Relaxed structures: R-3m KErS2(10-14) on P-4m2 Ga2AsP(100) [zincblende (110)]

2 cells of KErS2(10-14) on 3 of Ga2AsP(100), with [1-210] along [010]; the film is strained by −1.7% and −3.0% in the plane and +1.2% along its normal. The learned potential PET-MAD placed the film on the substrate, for up to three pairs of terminations. DFT then relaxed up to 6 Å on each side of the interface, with the rest of the substrate held and the rest of the film rigid, and the same atoms of each slab alone.

The interface (18 As, 14 Er, 36 Ga, 14 K, 18 P and 28 S atoms), relaxed in r2SCAN+rVV10:
128
Lattice="3.9122 0 0 0 16.6834 0 0 0 56" pbc="T T F"
As 0 0.17 6.673
As 0 5.731 6.673
As 0 11.292 6.673
Ga 1.956 4.547 7.408
Ga 1.956 10.108 7.408
Ga 1.956 15.67 7.408
Ga 0.007 1.435 8.795
Ga 0.007 6.996 8.795
Ga 0.007 12.557 8.795
P 1.962 2.784 8.942
P 1.962 8.345 8.942
P 1.962 13.906 8.942
As 0.004 0.038 10.834
As 0.004 5.599 10.834
As 0.004 11.16 10.834
Ga 1.96 4.15 10.892
Ga 1.96 9.711 10.892
Ga 1.96 15.273 10.892
Ga 0 1.439 12.819
P 1.956 2.781 12.819
Ga 0 7 12.819
P 1.956 8.342 12.819
Ga 0 12.561 12.819
P 1.956 13.903 12.819
As 0 0 14.776
Ga 1.956 4.122 14.776
As 0 5.561 14.776
Ga 1.956 9.683 14.776
As 0 11.122 14.776
Ga 1.956 15.244 14.776
Ga 0 1.439 16.732
P 1.956 2.781 16.732
Ga 0 7 16.732
P 1.956 8.342 16.732
Ga 0 12.561 16.732
P 1.956 13.903 16.732
As 0 0 18.688
Ga 1.956 4.122 18.688
As 0 5.561 18.688
Ga 1.956 9.683 18.688
As 0 11.122 18.688
Ga 1.956 15.244 18.688
Ga 0 1.439 20.644
P 1.956 2.781 20.644
Ga 0 7 20.644
P 1.956 8.342 20.644
Ga 0 12.561 20.644
P 1.956 13.903 20.644
As 0 0 22.6
Ga 1.956 4.122 22.6
As 0 5.561 22.6
Ga 1.956 9.683 22.6
As 0 11.122 22.6
Ga 1.956 15.244 22.6
P 1.954 8.254 24.509
Ga 3.909 12.619 24.469
P 1.953 13.908 24.493
Ga 3.91 1.47 24.584
P 1.954 2.846 24.625
Ga 3.91 6.904 24.672
Ga 1.951 9.731 26.299
As 3.908 11.108 26.334
Ga 1.952 15.208 26.449
As 3.908 16.61 26.477
Ga 1.953 4.102 26.705
As 3.909 5.624 26.85
Ga 3.907 12.772 28.012
P 1.949 8.833 28.409
P 1.951 13.928 28.42
Ga 3.905 1.275 28.47
P 1.949 2.616 28.559
Ga 3.906 7.596 28.56
K 1.948 5.356 30.389
S 3.904 16.653 30.493
S 3.904 7.66 31.015
Er 1.947 9.608 31.199
Er 1.948 1.697 31.255
S 3.903 11.459 31.367
K 1.946 14.087 31.384
S 3.904 3.443 31.663
S 1.947 1.222 33.916
S 1.947 9.551 33.913
K 3.902 7.146 34.097
Er 3.903 11.382 34.163
Er 3.903 3.111 34.263
K 3.902 15.627 34.28
S 1.946 13.245 34.414
S 1.946 4.904 34.513
S 3.903 2.934 36.941
S 3.903 11.276 36.941
K 1.946 0.652 37.164
Er 1.946 4.823 37.165
K 1.946 8.994 37.164
Er 1.946 13.164 37.165
S 3.901 6.713 37.392
S 3.901 15.054 37.392
S 1.947 4.722 39.889
S 1.947 13.063 39.889
K 3.903 2.439 40.113
Er 3.902 6.61 40.113
K 3.903 10.781 40.113
Er 3.902 14.952 40.113
S 1.945 0.158 40.34
S 1.945 8.5 40.34
S 3.903 6.509 42.838
S 3.903 14.851 42.838
Er 1.946 0.056 43.062
K 1.946 4.227 43.061
Er 1.946 8.398 43.062
K 1.946 12.569 43.061
S 3.901 1.946 43.289
S 3.901 10.288 43.289
S 1.947 0.013 45.843
S 1.947 8.355 45.843
Er 3.902 1.85 46.054
K 3.904 6.077 46.068
Er 3.902 10.192 46.054
K 3.904 14.419 46.068
S 1.945 3.749 46.153
S 1.945 12.091 46.153
S 3.903 1.922 48.822
Er 1.946 3.827 48.806
S 3.903 10.264 48.822
Er 1.946 12.169 48.806
S 3.903 5.558 49.233
S 3.903 13.899 49.233
K 1.95 7.92 49.261
K 1.95 16.262 49.261

The strained slab of R-3m KErS2(10-14) alone (14 Er, 14 K and 28 S atoms), relaxed in r2SCAN+rVV10:
56
Lattice="3.9122 0 0 0 16.6834 0 0 0 32" pbc="T T F"
K 1.943 5.394 6.897
S 3.898 7.793 6.938
K 1.943 13.736 6.896
S 3.898 16.134 6.938
Er 1.942 1.158 7.387
S 3.898 3.033 7.366
Er 1.942 9.499 7.387
S 3.898 11.375 7.365
S 1.942 1.22 9.989
S 1.942 9.562 9.989
Er 3.898 3.097 10.103
K 3.898 7.208 10.083
Er 3.898 11.439 10.103
K 3.899 15.55 10.083
S 1.942 4.908 10.31
S 1.942 13.25 10.31
S 3.899 2.982 12.831
S 3.899 11.324 12.831
K 1.942 0.7 13.055
Er 1.942 4.87 13.055
K 1.942 9.041 13.055
Er 1.942 13.212 13.055
S 3.897 6.76 13.282
S 3.897 15.102 13.282
S 1.943 4.769 15.78
S 1.943 13.111 15.78
K 3.898 2.487 16.003
Er 3.898 6.658 16.003
K 3.898 10.829 16.003
Er 3.898 14.999 16.003
S 1.941 0.206 16.23
S 1.941 8.548 16.23
S 3.899 6.557 18.728
S 3.899 14.898 18.728
Er 1.942 0.103 18.952
K 1.942 4.274 18.952
Er 1.942 8.445 18.952
K 1.942 12.616 18.952
S 3.897 1.993 19.179
S 3.897 10.335 19.179
S 1.943 0.061 21.733
S 1.943 8.402 21.733
Er 3.898 1.897 21.944
Er 3.898 10.239 21.944
S 1.941 3.797 22.043
K 3.9 6.125 21.959
S 1.941 12.139 22.043
K 3.9 14.467 21.959
S 3.899 1.969 24.713
Er 1.942 3.875 24.696
S 3.899 10.311 24.713
Er 1.942 12.216 24.696
S 3.899 5.605 25.123
S 3.899 13.947 25.123
K 1.946 7.968 25.151
K 1.946 16.31 25.151

The interface (18 As, 14 Er, 36 Ga, 14 K, 18 P and 28 S atoms), relaxed in r2SCAN+rVV10:
128
Lattice="3.9122 0 0 0 16.6834 0 0 0 56" pbc="T T F"
P 1.956 2.947 6.586
P 1.956 8.508 6.586
P 1.956 14.069 6.586
Ga 3.911 1.808 7.128
Ga 3.911 7.369 7.128
Ga 3.911 12.93 7.128
Ga 1.962 4.116 8.654
As 0.005 5.553 8.698
Ga 1.962 9.678 8.654
As 0.005 11.114 8.698
Ga 1.962 15.239 8.654
As 0.005 16.675 8.698
Ga 0.002 1.444 10.669
P 1.958 2.796 10.655
Ga 0.002 7.005 10.669
P 1.958 8.357 10.655
Ga 0.002 12.566 10.669
P 1.958 13.918 10.655
As 0 0 12.616
Ga 1.956 4.122 12.616
As 0 5.561 12.616
Ga 1.956 9.683 12.616
As 0 11.122 12.616
Ga 1.956 15.244 12.616
Ga 0 1.439 14.572
P 1.956 2.781 14.572
Ga 0 7 14.572
P 1.956 8.342 14.572
Ga 0 12.561 14.572
P 1.956 13.903 14.572
As 0 0 16.528
Ga 1.956 4.122 16.528
As 0 5.561 16.528
Ga 1.956 9.683 16.528
As 0 11.122 16.528
Ga 1.956 15.244 16.528
Ga 0 1.439 18.484
P 1.956 2.781 18.484
Ga 0 7 18.484
P 1.956 8.342 18.484
Ga 0 12.561 18.484
P 1.956 13.903 18.484
As 0 0 20.44
Ga 1.956 4.122 20.44
As 0 5.561 20.44
Ga 1.956 9.683 20.44
As 0 11.122 20.44
Ga 1.956 15.244 20.44
Ga 0 1.439 22.396
P 1.956 2.781 22.396
Ga 0 7 22.396
P 1.956 8.342 22.396
Ga 0 12.561 22.396
P 1.956 13.903 22.396
Ga 1.955 4.162 24.305
Ga 1.955 9.702 24.331
As 3.911 16.649 24.318
As 3.911 5.615 24.398
As 3.912 11.155 24.41
Ga 1.955 15.223 24.376
P 1.954 2.7 26.145
Ga 3.91 1.374 26.281
P 1.954 8.344 26.333
Ga 3.91 12.64 26.385
P 1.954 13.97 26.41
Ga 3.91 6.975 26.46
Ga 1.954 4.334 27.747
Ga 1.954 10.127 27.82
Ga 1.953 15.547 28.265
As 3.909 0.266 28.364
As 3.91 5.522 28.47
As 3.91 11.318 28.518
S 1.954 14.647 30.503
K 3.911 8.923 31.152
Er 3.91 12.927 31.242
K 0.001 0.662 31.408
S 1.955 6.696 31.368
Er 3.911 4.965 31.516
S 1.955 3.062 31.561
S 1.954 11.188 31.632
S 3.91 13.272 33.914
S 3.911 4.883 34.191
Er 1.955 3.063 34.284
Er 1.954 11.394 34.3
K 1.954 15.566 34.319
K 1.954 7.248 34.356
S 3.91 1.193 34.526
S 3.91 9.593 34.544
S 1.955 3.188 37.028
S 1.955 11.529 37.028
Er 3.91 1.299 37.252
K 3.91 5.47 37.251
Er 3.91 9.641 37.252
K 3.91 13.812 37.251
S 1.953 7.751 37.479
S 1.953 16.093 37.479
S 3.911 1.4 39.977
S 3.911 9.742 39.977
K 1.954 3.683 40.2
Er 1.954 7.854 40.2
K 1.954 12.024 40.2
Er 1.954 16.195 40.2
S 3.909 5.964 40.427
S 3.909 14.305 40.427
S 1.955 7.954 42.925
S 1.955 16.296 42.925
K 3.91 1.895 43.148
Er 3.91 6.066 43.149
K 3.91 10.237 43.148
Er 3.91 14.408 43.149
S 1.953 4.176 43.376
S 1.953 12.518 43.376
S 3.911 6.109 45.929
S 3.911 14.451 45.929
Er 1.954 4.272 46.141
Er 1.954 12.614 46.141
K 1.956 0.044 46.155
S 3.909 2.373 46.24
K 1.956 8.386 46.155
S 3.909 10.714 46.24
Er 3.91 2.295 48.893
S 1.955 4.2 48.909
Er 3.91 10.636 48.893
S 1.955 12.542 48.909
S 1.955 0.564 49.32
K 0.002 6.543 49.348
S 1.955 8.906 49.32
K 0.002 14.885 49.348
